Relaxed structures: P-421m BaTe3(101) on P4/nmm LaCuOS(101)

1 cell of BaTe3(101) on 2 of LaCuOS(101), with [010] along [010]; the film is strained by +2.5% and −0.5% in the plane and +0.0% along its normal. The learned potential PET-MAD placed the film on the substrate, for up to three pairs of terminations. DFT then relaxed up to 6 Å on each side of the interface, with the rest of the substrate held and the rest of the film rigid, and the same atoms of each slab alone.

The interface (12 Ba, 24 Cu, 24 La, 24 O, 24 S and 36 Te atoms), relaxed in r2SCAN+rVV10:
144
Lattice="7.929 0 0 0 9.3466 0 0 0 60.48" pbc="T T F"
La 0.002 6.984 7.774
La 3.966 6.984 7.774
O 1.984 5.944 7.97
O 5.949 5.944 7.97
S 1.989 9.231 8.634
S 5.954 9.231 8.634
Cu 0.005 1.007 8.749
Cu 3.97 1.007 8.749
S 0.003 3.155 9.493
S 3.967 3.155 9.493
O 0.003 6.518 9.928
O 3.967 6.518 9.928
Cu 1.983 1.986 10.148
Cu 5.947 1.986 10.148
La 1.982 5.305 10.379
La 5.947 5.305 10.379
La 3.963 8.467 11.308
La 7.927 8.467 11.308
Cu 0.004 2.648 11.811
Cu 3.968 2.648 11.811
O 1.983 7.282 11.757
O 5.947 7.282 11.757
S 1.988 1.373 12.413
S 5.952 1.373 12.413
S 0 4.682 13.003
S 3.965 4.682 13.003
Cu 1.982 3.461 13.575
Cu 5.947 3.461 13.575
O 0 8.134 13.575
O 3.965 8.134 13.575
La 1.982 6.988 14.112
La 5.947 6.988 14.112
La 0 0.775 14.833
La 3.965 0.775 14.833
Cu 0 4.302 15.37
Cu 3.965 4.302 15.37
O 1.982 8.975 15.37
O 5.947 8.975 15.37
S 1.982 3.081 15.942
S 5.947 3.081 15.942
S 0 6.363 16.594
S 3.965 6.363 16.594
O 0 0.469 17.165
O 3.965 0.469 17.165
Cu 1.982 5.143 17.165
Cu 5.947 5.143 17.165
La 1.982 8.669 17.702
La 5.947 8.669 17.702
La 0 2.457 18.423
La 3.965 2.457 18.423
O 1.982 1.31 18.96
O 5.947 1.31 18.96
Cu 0 5.983 18.96
Cu 3.965 5.983 18.96
S 1.982 4.763 19.532
S 5.947 4.763 19.532
S 0 8.045 20.184
S 3.965 8.045 20.184
O 0 2.151 20.756
O 3.965 2.151 20.756
Cu 1.982 6.824 20.756
Cu 5.947 6.824 20.756
La 1.982 1.004 21.293
La 5.947 1.004 21.293
La 0 4.138 22.014
La 3.965 4.138 22.014
O 1.982 2.992 22.551
O 5.947 2.992 22.551
Cu 0 7.665 22.551
Cu 3.965 7.665 22.551
S 1.982 6.444 23.122
S 5.947 6.444 23.122
S 3.976 0.369 23.744
S 7.919 0.389 23.734
Cu 1.977 8.47 24.32
O 0.003 3.86 24.359
O 3.959 3.877 24.373
Cu 5.941 8.451 24.403
La 1.984 2.666 24.849
La 5.946 2.692 24.847
La 0.016 5.794 25.716
La 3.94 5.77 25.816
Cu 0.011 9.206 26.002
Cu 3.947 9.2 26.036
O 1.945 4.583 26.248
O 5.976 4.641 26.247
S 1.973 8.02 26.681
S 5.98 7.962 26.77
S 4.009 1.961 27.216
Cu 5.929 0.775 27.39
S 7.869 1.937 27.36
Cu 1.978 0.818 27.563
O 3.921 5.181 28.144
O 0.037 5.451 28.236
La 1.953 4.062 28.499
La 5.933 4.228 28.482
Ba 0.226 7.704 29.364
Te 2.64 1.002 30.085
Te 4.849 6.814 30.749
Te 7.416 3.789 31.464
Te 2.878 5.036 31.584
Te 0.91 1.439 32.235
Ba 4.699 1.839 32.658
Te 6.306 7.742 32.902
Te 2.429 8.414 33.787
Ba 0.716 5.359 34.409
Te 4.712 4.927 35.014
Te 7.124 1.969 35.28
Te 3.155 2.674 35.62
Te 0.752 9.106 35.931
Ba 4.753 8.818 36.424
Te 6.333 5.582 37.21
Te 2.368 6.258 37.595
Ba 0.793 3.027 38.371
Te 4.735 2.726 38.865
Te 7.128 9.174 39.161
Te 3.155 0.471 39.489
Te 0.752 6.903 39.8
Ba 4.753 6.615 40.294
Te 6.333 3.379 41.079
Te 2.368 4.055 41.464
Ba 0.793 0.824 42.24
Te 4.735 0.523 42.734
Te 7.128 6.971 43.03
Te 3.155 7.614 43.358
Te 0.752 4.7 43.67
Ba 4.753 4.412 44.163
Te 6.333 1.176 44.948
Te 2.368 1.852 45.333
Ba 0.793 7.967 46.109
Te 4.735 7.667 46.604
Te 7.128 4.768 46.899
Te 3.155 5.412 47.227
Te 0.77 2.533 47.536
Ba 4.747 2.301 48.001
Te 6.449 8.377 48.717
Te 2.445 8.983 49.117
Ba 0.776 5.679 50.045
Te 4.927 5.47 50.552
Te 7.098 2.654 50.759
Te 3.232 3.312 51.2
Te 0.899 0.505 51.287
Ba 4.893 0.052 51.564
Te 6.335 6.441 52.743

The strained slab of P-421m BaTe3(101) alone (12 Ba and 36 Te atoms), relaxed in r2SCAN+rVV10:
48
Lattice="7.929 0 0 0 9.3466 0 0 0 36" pbc="T T F"
Te 2.401 1.021 6.549
Ba 0.902 7.4 7.63
Te 4.841 7.024 7.918
Te 7.245 4.052 8.061
Te 3.172 4.867 8.406
Te 0.928 1.857 8.737
Ba 4.716 1.776 9.186
Te 6.385 7.761 10.099
Te 2.457 8.416 10.52
Ba 0.805 5.118 11.215
Te 4.754 4.891 11.735
Te 7.132 1.958 12.004
Te 3.18 2.659 12.345
Te 0.776 9.091 12.657
Ba 4.777 8.803 13.15
Te 6.357 5.567 13.935
Te 2.392 6.243 14.32
Ba 0.818 3.012 15.096
Te 4.759 2.712 15.591
Te 7.152 9.159 15.886
Te 3.18 0.456 16.214
Te 0.776 6.888 16.526
Ba 4.777 6.601 17.019
Te 6.357 3.365 17.804
Te 2.392 4.04 18.189
Ba 0.818 0.809 18.965
Te 4.759 0.509 19.46
Te 7.152 6.956 19.755
Te 3.18 7.6 20.083
Te 0.776 4.686 20.395
Ba 4.777 4.397 20.888
Te 6.357 1.162 21.673
Te 2.392 1.837 22.058
Ba 0.818 7.953 22.834
Te 4.759 7.652 23.329
Te 7.152 4.753 23.624
Te 3.18 5.397 23.952
Te 0.794 2.519 24.261
Ba 4.772 2.287 24.726
Te 6.473 8.362 25.442
Te 2.469 8.969 25.842
Ba 0.801 5.665 26.77
Te 4.952 5.456 27.277
Te 7.122 2.64 27.484
Te 3.257 3.298 27.925
Te 0.924 0.491 28.012
Ba 4.918 0.038 28.29
Te 6.359 6.426 29.469

The interface (12 Ba, 24 Cu, 24 La, 24 O, 24 S and 36 Te atoms), relaxed in r2SCAN+rVV10:
144
Lattice="7.929 0 0 0 9.3466 0 0 0 60.48" pbc="T T F"
S 0.005 1.304 7.779
S 3.97 1.304 7.779
O 3.963 4.824 8.133
O 7.927 4.824 8.133
Cu 1.985 0.558 8.553
Cu 5.95 0.558 8.553
La 1.975 3.729 8.596
La 5.94 3.729 8.596
La 3.963 6.772 9.442
La 7.927 6.772 9.442
O 1.981 5.675 9.911
O 5.945 5.675 9.911
Cu 0.003 1.07 10.139
Cu 3.967 1.07 10.139
S 1.989 9.019 10.682
S 5.954 9.019 10.682
S 0.005 3.103 11.23
S 3.97 3.103 11.23
O 0 6.44 11.735
O 3.965 6.44 11.735
Cu 1.982 1.807 11.773
Cu 5.946 1.807 11.773
La 1.98 5.316 12.306
La 5.945 5.316 12.306
La 0 8.44 13.027
La 3.965 8.44 13.027
Cu 0 2.62 13.564
Cu 3.965 2.62 13.564
O 1.982 7.294 13.564
O 5.947 7.294 13.564
S 1.982 1.4 14.136
S 5.947 1.4 14.136
S 0 4.682 14.788
S 3.965 4.682 14.788
Cu 1.982 3.461 15.359
Cu 5.947 3.461 15.359
O 0 8.134 15.359
O 3.965 8.134 15.359
La 1.982 6.988 15.896
La 5.947 6.988 15.896
La 0 0.775 16.617
La 3.965 0.775 16.617
Cu 0 4.302 17.154
Cu 3.965 4.302 17.154
O 1.982 8.975 17.154
O 5.947 8.975 17.154
S 1.982 3.081 17.726
S 5.947 3.081 17.726
S 0 6.363 18.378
S 3.965 6.363 18.378
O 0 0.469 18.95
O 3.965 0.469 18.95
Cu 1.982 5.143 18.95
Cu 5.947 5.143 18.95
La 1.982 8.669 19.487
La 5.947 8.669 19.487
La 0 2.457 20.208
La 3.965 2.457 20.208
O 1.982 1.31 20.745
O 5.947 1.31 20.745
Cu 0 5.983 20.745
Cu 3.965 5.983 20.745
S 1.982 4.763 21.316
S 5.947 4.763 21.316
S 0 8.045 21.968
S 3.965 8.045 21.968
O 0 2.151 22.54
O 3.965 2.151 22.54
Cu 1.982 6.824 22.54
Cu 5.947 6.824 22.54
La 1.982 1.004 23.077
La 5.947 1.004 23.077
La 0 4.136 23.819
La 3.966 4.12 23.85
Cu 7.894 7.572 24.287
O 1.978 2.987 24.391
O 5.953 2.995 24.385
Cu 3.932 7.638 24.368
S 1.988 6.334 24.882
S 5.93 6.333 24.872
S 3.973 0.446 25.424
S 7.906 0.406 25.491
Cu 1.804 8.338 25.92
Cu 5.975 8.402 25.877
O 0.01 3.811 26.21
O 3.96 3.742 26.263
La 1.954 2.661 26.706
La 5.98 2.662 26.701
Cu 3.821 8.827 27.438
La 3.971 5.614 27.681
La 0.007 5.654 27.659
Cu 7.779 9.145 27.809
O 1.983 4.591 28.04
O 5.964 4.578 28.01
S 5.802 8.024 28.177
S 1.855 8.188 28.254
Te 0.023 1.806 29.631
Ba 6.168 8.477 31.052
Te 2.364 8.006 31.219
Te 4.57 5.112 31.251
Te 0.558 5.88 31.572
Te 6.236 2.895 31.72
Ba 2.118 2.787 32.502
Te 3.779 8.702 33.547
Te 7.882 0.116 33.865
Ba 6.223 6.177 34.529
Te 2.246 5.937 35.034
Te 4.621 3.003 35.223
Te 0.651 3.715 35.654
Te 6.176 0.8 35.966
Ba 2.248 0.512 36.459
Te 3.828 6.623 37.244
Te 7.792 7.299 37.63
Ba 6.218 4.068 38.406
Te 2.23 3.767 38.9
Te 4.623 0.868 39.196
Te 0.651 1.512 39.523
Te 6.176 7.944 39.835
Ba 2.248 7.656 40.328
Te 3.828 4.42 41.114
Te 7.792 5.096 41.499
Ba 6.218 1.865 42.275
Te 2.23 1.564 42.769
Te 4.623 8.012 43.065
Te 0.651 8.655 43.393
Te 6.176 5.741 43.705
Ba 2.248 5.453 44.197
Te 3.828 2.217 44.983
Te 7.792 2.893 45.368
Ba 6.218 9.008 46.144
Te 2.23 8.708 46.638
Te 4.623 5.809 46.934
Te 0.651 6.452 47.262
Te 6.194 3.574 47.571
Ba 2.243 3.342 48.036
Te 3.944 0.071 48.752
Te 7.869 0.677 49.151
Ba 6.201 6.72 50.08
Te 2.423 6.511 50.587
Te 4.593 3.695 50.794
Te 0.728 4.353 51.235
Te 6.324 1.546 51.322
Ba 2.389 1.093 51.599
Te 3.83 7.482 52.778
